Relaxed structures from a DFT study of the reaction Si-CH3 + HCl → Si-Cl + CH4 of one molecule with one Si-CH3 bond in organosilicate glass (SiCOH) with one methyl group to three Si (modelled as Si30C10O55H30)

They can include metastable forms, forms that only their symmetry keeps from distorting, and reference structures, such as a clean host or a free molecule. Many lattices were held, and may come from another functional. Learned potentials proposed many of the starting structures, and made any amorphous part.

A cell of the film after the reaction, with the volatile product taken out (9 C, 1 Cl, 27 H, 55 O and 30 Si atoms), relaxed in r2SCAN+rVV10:
122
Lattice="11.9381 -0.1924 -0.2767 -0.1928 12.2302 -0.2485 -0.2786 -0.251 11.684" pbc="T T T"
Si 3.59 7.745 -0.145
C 9.14 9.79 -0.149
O 3.055 9.269 -0.01
O 3.35 4.211 0.141
O 1.317 11.207 0.072
O 5.827 3.249 0.172
O 0.776 4.671 0.212
O 2.427 6.691 0.221
H 0.252 1.665 0.275
Si 7.434 10.276 0.31
Si 4.265 2.908 0.441
H 9.771 9.81 0.742
Si 2.214 5.176 0.785
O 10.356 5.281 0.768
O 4.844 7.466 0.821
O 7.752 4.906 0.855
O 7.408 11.704 1.106
C 0.652 1.522 1.281
O 6.818 9.163 1.326
H 1.549 2.14 1.377
Si 0.881 12.008 1.408
H 11.728 7.823 1.604
H 11.857 1.711 1.72
Si 9.119 4.847 1.697
O 11.567 10.992 1.783
O 4.131 2.593 2.048
Si 5.784 8.1 1.951
H 1.427 8.556 2.295
Cl 9.444 2.964 2.394
O 2.072 11.969 2.544
O 6.454 1.504 2.587
C 2.248 5.145 2.623
O 6.604 6.906 2.64
Si 6.848 -0.046 2.692
C 0.403 8.457 2.674
O 5.275 11.35 2.676
H 2.069 4.135 3.006
H 3.224 5.478 2.996
H 1.484 5.809 3.039
O 8.98 5.839 2.963
Si 11.668 9.876 2.968
O 4.846 8.787 3.08
Si 5.258 2.405 3.185
H 0.432 7.762 3.521
O 10.153 9.699 3.508
O 5.909 3.824 3.621
Si 7.761 6.615 3.712
O 7.596 11.951 3.748
Si 4.844 10.238 3.78
Si 2.094 11.503 4.103
O 8.324 7.979 4.335
O 3.376 10.543 4.351
O 0.717 10.703 4.402
O 4.624 1.736 4.518
Si 9.396 9.092 4.788
O 7.138 5.735 4.913
O 5.958 10.28 4.97
Si 6.286 4.381 5.092
Si 7.304 11.187 5.145
H 10.185 5.319 5.277
O 2.432 0.549 5.35
O 8.578 10.278 5.518
Si 3.733 1.381 5.824
O 10.488 8.462 5.777
O 7.216 3.277 5.873
O 4.894 4.685 5.879
C 10.139 5.648 6.319
O 0.717 7.2 6.494
O 7.25 0.005 6.592
O 3.285 2.729 6.6
H 9.087 5.768 6.598
Si 11.064 7.205 6.611
O 4.622 0.462 6.82
Si 3.732 4.246 6.934
H 10.554 4.845 6.939
O 2.415 5.186 6.877
H 7.456 9.129 7.341
Si 1.887 6.613 7.449
Si 7.407 3.144 7.484
O 3.174 7.606 7.504
Si 6.051 0.473 7.581
O 6.38 1.998 8.022
O 6.994 4.607 8.036
O 8.879 2.821 8.079
O 10.983 7.632 8.186
O 5.6 6.768 8.313
H 8.516 10.14 8.329
O 4.382 4.403 8.421
C 7.657 9.466 8.361
H 2.241 9.805 8.409
Si 4.356 7.775 8.601
O 4.859 9.293 8.6
O 5.819 11.725 8.611
Si 5.733 5.235 8.815
O 1.231 6.507 8.946
H 7.944 8.578 8.933
H 1.24 11.171 8.896
Si 6.131 10.191 9.083
C 2.074 10.531 9.208
H 2.965 11.159 9.279
H 10.392 0.518 9.569
Si 9.139 2.641 9.702
Si 0.007 7.328 9.671
H 8.645 0.275 9.758
H 3.759 1.469 10.03
O 3.779 7.286 10.018
C 9.497 0.883 10.083
O 10.332 3.634 10.178
O 6.035 5.118 10.394
O 11.116 6.149 10.357
O 7.77 3.088 10.461
O 0.476 8.613 10.523
O 6.171 10.175 10.706
Si 1.597 9.771 10.813
H 9.314 10.216 10.803
H 2.475 0.96 11.135
C 3.531 1.227 11.075
Si 10.995 4.748 11.141
H 8.885 8.525 11.121
H 9.619 0.734 11.161
Si 6.704 3.953 11.307
H 4.128 0.35 11.351

A cell of the film after the gas was taken out (10 C, 30 H, 55 O and 30 Si atoms), relaxed in r2SCAN+rVV10:
125
Lattice="11.9381 -0.1924 -0.2767 -0.1928 12.2302 -0.2485 -0.2786 -0.251 11.684" pbc="T T T"
C 9.132 9.784 -0.262
Si 3.567 7.722 -0.227
O 3.013 9.241 -0.1
O 5.821 3.15 -0.023
O 3.371 4.191 0.033
O 1.301 11.202 -0.048
H 11.867 1.38 0.085
O 0.785 4.613 0.09
O 2.415 6.658 0.139
Si 7.43 10.281 0.196
Si 4.26 2.861 0.296
H 9.771 9.811 0.623
Si 2.212 5.131 0.676
O 10.337 5.134 0.667
O 4.824 7.464 0.736
O 7.742 4.742 0.808
O 7.409 11.711 0.995
H 1.453 2.089 1.085
C 0.571 1.463 1.239
O 6.801 9.174 1.21
Si 0.867 11.957 1.314
H 9.496 2.253 1.67
Si 9.126 4.695 1.658
O 11.584 10.896 1.682
Si 5.786 8.1 1.846
O 4.157 2.54 1.905
H -0.128 7.913 1.869
H 0.038 1.862 2.107
H 1.492 8.511 2.278
C 9.457 3.054 2.416
O 2.07 11.94 2.438
O 6.496 1.512 2.516
C 2.223 5.073 2.516
O 6.621 6.906 2.51
Si 6.864 -0.05 2.594
O 5.285 11.359 2.582
C 0.469 8.393 2.654
O 8.98 5.806 2.847
H 10.414 3.073 2.949
H 2.097 4.046 2.874
H 3.17 5.454 2.915
H 1.413 5.683 2.927
Si 11.696 9.814 2.896
O 4.861 8.789 2.986
Si 5.258 2.393 3.069
H 8.677 2.795 3.138
O 10.18 9.642 3.425
O 5.872 3.826 3.511
H 0.514 7.724 3.521
Si 7.772 6.592 3.585
O 7.624 11.925 3.637
Si 4.857 10.239 3.682
Si 2.099 11.492 4.003
O 8.328 7.951 4.233
O 3.389 10.543 4.253
O 0.727 10.69 4.317
O 4.609 1.729 4.395
Si 9.402 9.052 4.701
O 7.116 5.731 4.788
O 5.97 10.28 4.871
Si 6.258 4.386 4.981
Si 7.327 11.17 5.039
H 10.185 5.312 5.148
O 2.429 0.546 5.241
O 8.592 10.253 5.416
Si 3.738 1.37 5.711
O 7.194 3.274 5.749
O 10.478 8.424 5.71
O 4.878 4.687 5.789
C 10.131 5.607 6.201
O 0.706 7.163 6.43
O 7.276 0.001 6.478
O 3.302 2.709 6.509
H 9.077 5.721 6.472
Si 11.049 7.159 6.533
O 4.64 0.44 6.685
H 10.54 4.786 6.801
O 2.402 5.148 6.821
Si 3.735 4.228 6.856
H 7.435 9.082 7.233
Si 7.402 3.135 7.359
Si 1.876 6.579 7.387
O 3.17 7.564 7.428
Si 6.062 0.457 7.456
O 6.383 1.983 7.901
O 8.883 2.811 7.932
O 6.998 4.592 7.927
O 10.949 7.565 8.113
C 7.642 9.425 8.25
H 8.511 10.087 8.213
O 4.397 4.38 8.339
O 5.603 6.747 8.252
H 2.206 9.729 8.308
Si 4.351 7.747 8.524
O 4.846 9.269 8.511
O 5.819 11.701 8.478
Si 5.75 5.209 8.738
H 7.916 8.538 8.83
H 1.195 11.096 8.769
O 1.219 6.481 8.883
Si 6.124 10.172 8.97
C 2.035 10.468 9.093
H 2.921 11.104 9.153
H 8.733 0.221 9.406
H 10.479 0.522 9.446
Si 9.157 2.604 9.549
Si -0.023 7.283 9.604
C 9.518 0.831 9.869
H 3.68 1.44 9.888
O 3.766 7.265 9.939
O 10.361 3.576 10.033
O 7.801 3.033 10.338
O 6.081 5.074 10.31
O 11.099 6.1 10.296
O 0.428 8.583 10.446
O 6.171 10.187 10.592
Si 1.56 9.737 10.713
H 9.305 10.193 10.675
H 9.517 0.611 10.941
C 3.461 1.199 10.935
H 2.399 0.957 11.007
Si 10.986 4.676 11.045
H 8.866 8.513 11.023
H 4.038 0.305 11.199
Si 6.727 3.875 11.205

A cell of the film with the gas or its products, at a minimum along the reaction's path (10 C, 1 Cl, 31 H, 55 O and 30 Si atoms), relaxed in r2SCAN+rVV10:
127
Lattice="11.9381 -0.1924 -0.2767 -0.1928 12.2302 -0.2485 -0.2786 -0.251 11.684" pbc="T T T"
C 9.162 9.757 -0.312
O 3.063 9.185 -0.102
O 1.327 11.139 -0.053
O 5.852 3.113 -0.007
O 3.386 4.115 -0.006
O 0.811 4.572 0.036
O 2.462 6.597 0.115
Si 7.447 10.216 0.143
H 11.753 1.326 0.218
Si 4.288 2.796 0.27
Si 2.238 5.068 0.64
O 10.378 5.097 0.65
H 9.802 9.833 0.569
O 7.781 4.737 0.742
O 4.89 7.392 0.669
H 1.475 2.003 0.827
O 7.397 11.652 0.931
C 0.631 1.43 1.216
O 6.848 9.108 1.172
Si 0.897 11.918 1.299
H 11.748 7.752 1.397
H 9.4 2.173 1.476
Si 9.153 4.622 1.609
O 11.588 10.892 1.665
Si 5.838 8.021 1.795
O 4.156 2.457 1.872
H 1.447 8.432 2.15
H 0.318 1.906 2.151
C 9.447 2.933 2.264
O 2.097 11.868 2.423
Si 6.868 -0.134 2.548
O 6.493 1.427 2.495
C 2.247 4.999 2.477
O 6.68 6.833 2.459
C 0.412 8.343 2.498
O 5.294 11.267 2.54
H 10.435 2.883 2.729
H 2.101 3.974 2.83
O 9.003 5.677 2.847
Si 11.694 9.755 2.83
H 3.203 5.362 2.874
H 1.447 5.618 2.894
O 4.9 8.693 2.936
Si 5.252 2.307 3.041
H 8.703 2.67 3.021
H 0.402 7.615 3.318
O 10.184 9.579 3.376
O 5.867 3.742 3.48
Si 7.803 6.5 3.557
Si 4.877 10.141 3.638
O 7.642 11.825 3.578
Si 2.119 11.383 3.977
O 8.377 7.848 4.212
O 3.407 10.427 4.21
O 0.752 10.564 4.266
O 4.596 1.644 4.364
Si 9.43 8.977 4.66
O 7.101 5.661 4.751
O 5.989 10.19 4.829
Si 6.261 4.307 4.944
Si 7.344 11.085 4.988
O 2.447 0.417 5.24
Cl 0.176 3.194 5.208
H 10.048 5.248 5.248
O 8.605 10.168 5.377
Si 3.743 1.269 5.686
O 7.205 3.202 5.711
O 10.527 8.378 5.665
H 1.027 3.976 5.789
O 4.879 4.601 5.758
C 10.025 5.613 6.279
O 7.294 -0.075 6.419
O 0.688 7.024 6.393
O 3.311 2.614 6.486
Si 11.047 7.112 6.522
H 8.985 5.822 6.554
O 4.663 0.356 6.657
Si 3.748 4.131 6.826
O 2.385 5.033 6.78
H 10.379 4.798 6.921
H 7.451 8.966 7.188
Si 7.417 3.063 7.321
Si 6.092 0.374 7.413
Si 1.872 6.483 7.355
O 3.174 7.455 7.372
O 6.409 1.9 7.861
O 8.897 2.758 7.902
O 6.99 4.515 7.886
O 11.013 7.569 8.091
O 5.604 6.672 8.208
C 7.658 9.318 8.202
H 8.527 9.979 8.159
O 4.389 4.312 8.31
H 2.217 9.671 8.3
O 4.855 9.195 8.434
O 5.863 11.614 8.432
Si 4.353 7.675 8.469
Si 5.751 5.137 8.699
H 7.932 8.437 8.791
H 1.246 11.06 8.782
O 1.233 6.401 8.856
Si 6.143 10.078 8.914
C 2.075 10.411 9.092
H 2.976 11.025 9.141
H 8.775 0.165 9.354
H 10.515 0.489 9.438
Si 9.168 2.553 9.521
Si 0.011 7.235 9.583
C 9.54 0.782 9.839
H 3.757 1.395 9.843
O 3.763 7.225 9.89
O 10.362 3.534 10.012
O 7.803 2.973 10.302
O 6.076 5.01 10.271
O 11.106 6.056 10.255
O 0.487 8.511 10.445
O 6.181 10.081 10.537
H 9.31 10.158 10.603
Si 1.604 9.679 10.713
H 9.516 0.554 10.91
H 2.491 0.844 10.948
C 3.542 1.131 10.886
Si 11.005 4.633 11.014
H 8.928 8.476 11.004
H 4.155 0.258 11.139
Si 6.744 3.831 11.174
Si 3.33 7.414 11.424

A cell of the film with the gas or its products, at a minimum along the reaction's path (10 C, 1 Cl, 31 H, 55 O and 30 Si atoms), relaxed in r2SCAN+rVV10:
127
Lattice="11.9381 -0.1924 -0.2767 -0.1928 12.2302 -0.2485 -0.2786 -0.251 11.684" pbc="T T T"
C 9.156 9.737 -0.299
O 3.026 9.191 -0.152
O 5.852 3.094 -0.058
O 1.319 11.153 -0.083
O 3.408 4.155 -0.004
O 0.818 4.553 0.01
H 11.852 1.338 0.095
O 2.43 6.612 0.12
Si 4.286 2.814 0.244
Si 7.454 10.232 0.164
Si 2.229 5.075 0.631
O 10.385 5.063 0.637
H 9.795 9.771 0.586
O 7.788 4.681 0.746
O 4.844 7.426 0.693
H 1.477 2.035 1.012
O 7.441 11.66 0.967
C 0.598 1.419 1.216
O 6.827 9.124 1.178
Si 0.887 11.91 1.279
H 9.528 2.187 1.639
Si 9.161 4.628 1.615
O 11.604 10.854 1.652
O 4.172 2.467 1.847
H -0.172 7.868 1.83
Si 5.809 8.049 1.806
H 0.113 1.827 2.108
H 1.466 8.435 2.201
C 9.478 2.99 2.382
O 2.093 11.888 2.404
O 6.516 1.454 2.487
C 2.209 4.99 2.469
O 6.64 6.847 2.46
O 5.316 11.3 2.549
Si 6.895 -0.105 2.566
C 0.45 8.335 2.601
H 2.072 3.959 2.81
O 9.001 5.746 2.797
H 10.424 3.005 2.935
H 3.15 5.362 2.889
H 1.393 5.596 2.876
Si 5.266 2.329 3.019
O 4.886 8.733 2.953
H 8.687 2.731 3.092
Si -0.233 9.955 3.135
O 10.191 9.605 3.396
O 5.866 3.766 3.466
Si 7.793 6.531 3.534
H 0.501 7.663 3.465
Si 4.888 10.182 3.65
O 7.65 11.87 3.612
Si 2.123 11.423 3.961
O 8.346 7.891 4.182
O 3.421 10.498 4.223
O 4.601 1.658 4.337
O 0.754 10.623 4.278
O 7.13 5.667 4.734
Si 9.417 8.991 4.663
O 5.995 10.222 4.842
Si 6.266 4.327 4.931
Si 7.353 11.112 5.013
H 10.224 5.238 5.095
O 2.43 0.483 5.218
O 8.607 10.183 5.392
Si 3.758 1.313 5.67
O 7.197 3.21 5.696
O 4.888 4.63 5.743
O 10.495 8.352 5.661
H 0.672 1.156 5.858
Cl 11.453 1.434 5.911
C 10.164 5.53 6.149
H 9.108 5.63 6.418
O 0.726 7.107 6.391
O 7.296 -0.061 6.453
O 3.311 2.65 6.462
Si 11.066 7.089 6.488
O 4.659 0.382 6.638
H 10.583 4.71 6.744
Si 3.748 4.171 6.814
O 2.417 5.092 6.786
H 7.44 9.029 7.203
Si 7.414 3.077 7.306
Si 6.078 0.4 7.422
Si 1.892 6.524 7.352
O 3.186 7.51 7.392
O 6.393 1.929 7.856
O 8.897 2.756 7.871
O 7.011 4.538 7.867
O 10.957 7.496 8.067
O 5.616 6.689 8.214
C 7.651 9.377 8.217
H 8.517 10.042 8.172
O 4.416 4.316 8.295
H 2.212 9.691 8.263
O 5.821 11.646 8.444
Si 4.365 7.688 8.492
O 4.857 9.211 8.493
Si 5.769 5.148 8.691
H 1.21 11.064 8.73
O 1.234 6.431 8.848
H 7.933 8.492 8.798
Si 6.135 10.121 8.942
C 2.047 10.431 9.051
H 2.936 11.06 9.111
H 8.803 0.162 9.327
H 10.541 0.497 9.378
Si 9.184 2.55 9.487
Si -0.012 7.234 9.562
C 9.572 0.783 9.8
H 3.679 1.439 9.815
O 3.777 7.195 9.902
O 10.369 3.543 9.974
O 7.82 2.958 10.279
O 6.109 5.008 10.26
O 11.118 6.06 10.269
O 0.438 8.544 10.393
O 6.19 10.144 10.564
H 9.325 10.146 10.636
Si 1.572 9.692 10.667
H 9.568 0.555 10.871
H 2.42 0.918 10.944
C 3.479 1.171 10.86
Si 11.011 4.623 10.995
H 8.895 8.465 10.99
H 4.069 0.277 11.094
Si 6.76 3.81 11.153
Si 3.302 7.421 11.418

A cell of the film with the gas or its products, at a minimum along the reaction's path (10 C, 1 Cl, 31 H, 55 O and 30 Si atoms), relaxed in r2SCAN+rVV10:
127
Lattice="11.9381 -0.1924 -0.2767 -0.1928 12.2302 -0.2485 -0.2786 -0.251 11.684" pbc="T T T"
C 9.167 9.779 -0.402
Si 3.549 7.538 -0.214
O 2.96 9.043 -0.126
O 1.246 11.008 -0.063
O 5.768 2.99 -0.018
O 3.303 3.985 0.047
Si 7.469 10.207 0.137
H 0.009 1.425 0.159
Si 4.215 2.653 0.274
O 2.452 6.47 0.315
H 9.861 9.89 0.433
Si 2.099 4.914 0.558
O 4.913 7.374 0.607
O 10.358 4.91 0.651
O 7.764 4.519 0.75
H 1.468 1.94 1.017
O 7.424 11.625 0.962
C 0.564 1.334 1.096
O 6.923 9.049 1.142
H 11.542 7.715 1.326
Si 0.811 11.834 1.257
Si 9.128 4.482 1.634
H 9.461 2.033 1.677
Si 5.859 7.997 1.739
O 11.499 10.837 1.653
H -0.037 1.767 1.901
O 4.109 2.281 1.862
H 1.275 8.351 1.976
C 9.466 2.851 2.407
O 6.641 6.781 2.426
C 0.268 8.266 2.397
O 2.009 11.817 2.381
O 6.505 1.417 2.535
Cl 1.731 4.595 2.534
O 5.28 11.283 2.52
Si 6.876 -0.148 2.566
O 8.94 5.589 2.821
O 4.907 8.721 2.82
Si 11.61 9.675 2.795
H 10.446 2.871 2.895
Si 5.193 2.221 3.05
H 8.715 2.618 3.17
H 0.306 7.501 3.182
O 10.108 9.522 3.374
O 5.717 3.691 3.484
H 3.987 6.275 3.528
Si 7.74 6.412 3.536
Si 4.847 10.129 3.579
O 7.62 11.781 3.612
H 2.783 7.559 3.798
Si 2.052 11.31 3.926
O 3.366 10.386 4.136
O 8.325 7.749 4.204
O 0.707 10.453 4.213
C 3.389 6.792 4.279
O 4.548 1.538 4.367
Si 9.369 8.888 4.65
O 7.009 5.579 4.721
H 2.735 6.07 4.762
O 5.932 10.131 4.794
Si 6.15 4.237 4.945
H 4.046 7.256 5.016
Si 7.293 11.005 4.998
O 2.361 0.341 5.199
H 10.065 5.152 5.168
O 8.537 10.065 5.386
O 10.48 8.278 5.632
Si 3.666 1.17 5.674
O 7.107 3.119 5.685
O 4.804 4.504 5.819
C 10.006 5.488 6.209
O 0.632 6.932 6.425
O 7.224 -0.184 6.45
O 3.236 2.5 6.493
H 8.952 5.644 6.463
Si 10.983 7.012 6.497
O 4.569 0.224 6.63
H 10.381 4.675 6.842
Si 3.666 4.013 6.878
O 2.323 4.921 6.903
H 7.266 8.865 7.181
Si 7.31 2.951 7.292
Si 5.987 0.259 7.405
Si 1.78 6.366 7.416
O 3.058 7.373 7.462
O 6.289 1.796 7.83
O 8.789 2.609 7.855
O 6.925 4.405 7.89
O 10.886 7.479 8.063
H 8.388 9.854 8.122
C 7.512 9.205 8.191
O 5.499 6.543 8.254
H 2.111 9.53 8.283
O 4.343 4.144 8.359
O 5.723 11.496 8.421
Si 4.244 7.529 8.556
O 4.738 9.053 8.612
Si 5.686 5.004 8.726
H 7.794 8.315 8.763
H 1.098 10.891 8.761
O 1.082 6.288 8.898
Si 6.035 9.984 8.958
C 1.948 10.269 9.07
H 2.83 10.912 9.112
H 8.74 0.026 9.355
H 10.473 0.39 9.354
Si 9.071 2.419 9.471
Si -0.146 7.147 9.575
C 9.511 0.668 9.797
H 3.627 1.335 9.812
O 10.223 3.459 9.939
O 3.62 6.981 9.935
O 10.9 5.999 10.243
O 7.704 2.787 10.274
O 6.055 4.884 10.291
O 0.353 8.399 10.457
H 9.253 10.162 10.47
O 6.157 10.088 10.572
Si 1.499 9.544 10.698
C 3.436 1.033 10.849
H 9.542 0.458 10.871
H 2.385 0.751 10.931
Si 10.881 4.542 10.939
H 8.927 8.487 10.941
H 4.05 0.149 11.057
Si 6.692 3.672 11.174
O 0.47 4.267 11.463

A cell of the film after the reaction, with the volatile product taken out (9 C, 1 Cl, 27 H, 55 O and 30 Si atoms), relaxed in r2SCAN+rVV10:
122
Lattice="11.9381 -0.1924 -0.2767 -0.1928 12.2302 -0.2485 -0.2786 -0.251 11.684" pbc="T T T"
C 9.077 9.623 -0.309
O 2.958 9.078 -0.166
O 5.756 2.988 -0.067
O 1.235 11.026 -0.089
O 3.311 4.026 0.017
O 0.724 4.456 -0.007
O 2.361 6.499 0.081
H 0.134 1.489 0.191
Si 7.372 10.106 0.155
Si 4.202 2.682 0.257
Si 2.137 4.976 0.561
O 10.284 4.965 0.611
H 9.718 9.666 0.574
O 7.693 4.57 0.746
O 4.773 7.3 0.674
O 7.351 11.535 0.956
C 0.574 1.326 1.178
O 6.752 8.995 1.168
H 1.466 1.951 1.262
Si 0.815 11.806 1.266
H 11.67 7.651 1.403
H 9.421 2.075 1.616
Si 9.073 4.521 1.604
O 11.507 10.785 1.641
H 11.805 1.488 1.656
Si 5.731 7.921 1.797
O 4.097 2.337 1.854
H 1.37 8.36 2.116
Si 6.613 11.999 2.308
C 9.403 2.88 2.359
O 2.015 11.758 2.391
O 6.436 1.331 2.479
O 6.562 6.721 2.454
C 0.346 8.25 2.491
O 5.227 11.175 2.54
Cl 2.088 4.935 2.599
O 8.922 5.629 2.793
Si 11.616 9.658 2.818
H 10.368 2.894 2.876
O 4.805 8.606 2.936
Si 5.191 2.207 3.027
H 8.631 2.631 3.094
H 0.376 7.512 3.301
O 10.104 9.491 3.366
O 5.803 3.642 3.461
Si 7.713 6.412 3.53
Si 4.797 10.053 3.638
O 7.563 11.742 3.6
Si 2.037 11.299 3.954
O 8.267 7.774 4.173
O 3.329 10.355 4.208
O 0.668 10.486 4.25
O 4.542 1.538 4.351
Si 9.34 8.878 4.639
O 7.056 5.548 4.732
O 5.909 10.092 4.828
Si 6.194 4.206 4.926
Si 7.263 10.985 5
H 10.139 5.125 5.092
O 2.362 0.35 5.199
O 8.527 10.067 5.375
O 10.427 8.246 5.633
Si 3.667 1.183 5.665
O 7.132 3.093 5.693
O 4.82 4.505 5.744
C 10.078 5.429 6.142
O 7.207 -0.188 6.44
H 9.023 5.54 6.409
O 0.652 6.986 6.37
O 3.235 2.526 6.462
Si 10.995 6.985 6.464
O 4.569 0.258 6.645
H 10.489 4.614 6.75
Si 3.674 4.044 6.805
O 2.344 4.969 6.776
H 7.376 8.915 7.196
Si 7.338 2.953 7.302
Si 1.819 6.404 7.33
Si 5.993 0.277 7.414
O 3.111 7.392 7.372
O 6.316 1.805 7.848
O 8.817 2.624 7.876
O 6.94 4.412 7.87
O 10.891 7.402 8.042
O 5.543 6.567 8.193
C 7.582 9.263 8.212
H 8.446 9.931 8.169
O 4.337 4.196 8.29
H 2.133 9.573 8.253
O 5.749 11.529 8.443
Si 4.294 7.57 8.466
O 4.788 9.092 8.468
Si 5.691 5.029 8.68
H 1.134 10.947 8.721
O 1.157 6.312 8.828
H 7.867 8.379 8.793
Si 6.061 10.001 8.932
C 1.971 10.313 9.041
H 2.862 10.942 9.097
H 8.69 0.041 9.425
H 10.43 0.363 9.354
Si 9.095 2.43 9.493
Si -0.085 7.125 9.536
C 9.492 0.669 9.829
H 3.582 1.306 9.823
O 3.706 7.083 9.88
O 10.287 3.428 9.963
O 11.032 5.95 10.235
O 7.735 2.846 10.285
O 6.026 4.898 10.253
O 0.37 8.42 10.383
O 6.106 10.012 10.554
H 9.238 10.033 10.622
Si 1.497 9.576 10.658
H 9.56 0.47 10.903
C 3.387 1.047 10.87
H 2.328 0.798 10.966
Si 10.909 4.524 10.975
H 8.823 8.349 10.984
H 3.975 0.153 11.108
Si 6.669 3.701 11.151
Si 3.243 7.315 11.396

A cell of the film after the gas was taken out (10 C, 30 H, 55 O and 30 Si atoms), relaxed in r2SCAN+rVV10:
125
Lattice="11.9381 -0.1924 -0.2767 -0.1928 12.2302 -0.2485 -0.2786 -0.251 11.684" pbc="T T T"
C 9.155 9.704 -0.289
O 3.034 9.169 -0.163
O 5.833 3.079 -0.078
O 1.314 11.122 -0.089
O 3.386 4.127 0.001
O 0.799 4.548 0.061
O 2.428 6.593 0.115
Si 7.458 10.211 0.177
H 0.007 1.519 0.279
Si 4.275 2.794 0.255
Si 2.226 5.064 0.647
O 10.338 5.069 0.606
H 9.796 9.729 0.596
O 4.842 7.401 0.697
O 7.746 4.667 0.772
O 7.455 11.634 0.989
H 1.492 2.026 1.085
C 0.604 1.399 1.186
O 6.824 9.1 1.182
Si 0.886 11.889 1.268
H 9.516 2.185 1.621
Si 9.138 4.626 1.609
H 11.666 7.634 1.616
O 11.594 10.846 1.642
Si 5.803 8.029 1.811
O 4.182 2.47 1.864
H 0.028 1.788 2.03
H 1.388 8.41 2.122
C 9.478 2.987 2.367
O 2.089 11.867 2.392
O 6.52 1.438 2.481
C 2.243 4.999 2.486
O 6.631 6.83 2.476
Si 6.893 -0.122 2.576
C 0.405 8.32 2.599
O 5.313 11.285 2.553
H 2.094 3.974 2.841
O 8.999 5.74 2.794
H 10.437 3.009 2.896
H 3.202 5.354 2.881
H 1.45 5.626 2.905
Si 11.692 9.761 2.855
Si 5.282 2.321 3.029
O 4.879 8.717 2.953
H 8.702 2.725 3.092
O 10.177 9.625 3.401
O 5.897 3.755 3.469
Si 7.794 6.522 3.54
H 0.522 7.676 3.479
O 7.638 11.862 3.632
Si 4.875 10.166 3.65
Si 2.117 11.421 3.958
O 8.352 7.884 4.18
O 3.405 10.474 4.214
O 0.747 10.614 4.268
O 4.631 1.657 4.355
O 7.15 5.655 4.747
Si 9.413 8.991 4.664
O 5.979 10.205 4.848
Si 6.285 4.314 4.938
Si 7.334 11.096 5.026
H 10.237 5.241 5.08
O 2.446 0.478 5.194
O 8.593 10.171 5.404
Si 3.753 1.303 5.668
O 7.213 3.198 5.709
O 4.904 4.622 5.742
O 10.501 8.355 5.654
C 10.18 5.53 6.135
H 9.125 5.625 6.409
O 0.739 7.112 6.382
O 7.283 -0.081 6.471
O 3.318 2.648 6.459
Si 11.078 7.092 6.477
O 4.649 0.378 6.652
H 10.604 4.712 6.73
Si 3.758 4.165 6.807
O 2.429 5.09 6.769
H 7.424 9.022 7.217
Si 7.419 3.063 7.32
Si 1.904 6.52 7.341
Si 6.065 0.391 7.435
O 3.198 7.504 7.392
O 6.394 1.919 7.869
O 8.899 2.737 7.891
O 7.02 4.526 7.879
O 10.967 7.491 8.058
O 5.629 6.685 8.214
C 7.642 9.375 8.228
H 8.507 10.041 8.174
O 4.419 4.317 8.291
H 2.223 9.665 8.259
Si 4.372 7.677 8.498
O 4.853 9.203 8.518
O 5.807 11.642 8.462
Si 5.773 5.144 8.692
H 1.177 11.008 8.713
O 1.239 6.413 8.833
H 7.929 8.494 8.811
Si 6.128 10.118 8.959
C 2.032 10.403 9.041
H 2.902 11.061 9.099
H 8.731 0.149 9.392
H 10.479 0.436 9.383
Si 9.178 2.529 9.508
Si -0.007 7.211 9.551
C 9.532 0.755 9.829
H 3.692 1.37 9.85
O 3.783 7.163 9.901
O 10.391 3.493 9.988
O 11.118 6.023 10.239
O 7.827 2.967 10.301
O 6.106 5.005 10.264
O 0.441 8.511 10.396
O 6.194 10.142 10.58
H 9.33 10.112 10.648
Si 1.572 9.665 10.661
H 9.558 0.541 10.903
C 3.462 1.134 10.896
H 2.396 0.909 10.961
Si 11.003 4.604 10.997
H 8.885 8.433 10.997
H 4.025 0.232 11.165
Si 6.743 3.804 11.161
Si 3.306 7.397 11.415
